Relaxed crystal structures

PaCo2Al (Fm-3m), relaxed in r2SCAN:
{"group": "Fm-3m", "cell": {"a": 6.345}, "sites": [["Co", "8c", 0.25, 0.25, 0.25], ["Pa", "4a", 0, 0, 0], ["Al", "4b", 0.5, 0.5, 0.5]]}

LaCo4AlO3N (P4mm), relaxed in r2SCAN:
{"group": "P4mm", "cell": {"a": 3.789, "c": 7.915}, "sites": [["Al", "1b", 0.5, 0.5, 0], ["O", "2c", 0.5, 0, -0.0023], ["Co", "2c", 0.5, 0, 0.2745], ["N", "1b", 0.5, 0.5, 0.2509], ["Co", "1b", 0.5, 0.5, 0.4962], ["Co", "1a", 0, 0, 0.4425], ["O", "1b", 0.5, 0.5, 0.7531], ["La", "1a", 0, 0, 0.7936]]}

Ir2VAl (Fm-3m), relaxed in r2SCAN:
{"group": "Fm-3m", "cell": {"a": 6.053}, "sites": [["Ir", "8c", 0.25, 0.25, 0.25], ["V", "4a", 0, 0, 0], ["Al", "4b", 0.5, 0.5, 0.5]]}

Fe3AlTe2 (P63/mmc), relaxed in r2SCAN:
{"group": "P6_3/mmc", "cell": {"a": 4.109, "c": 16.956}, "sites": [["Fe", "4e", 0, 0, 0.1812], ["Fe", "2c", "1/3", "2/3", 0.25], ["Al", "2d", "1/3", "2/3", 0.75], ["Te", "4f", "1/3", "2/3", 0.0992]]}

Co2NbAl (P4/mmm), relaxed in r2SCAN:
{"group": "P4/mmm", "cell": {"a": 2.949, "c": 6.085}, "sites": [["Co", "2g", 0, 0, 0.263], ["Nb", "1c", 0.5, 0.5, 0], ["Al", "1d", 0.5, 0.5, 0.5]]}
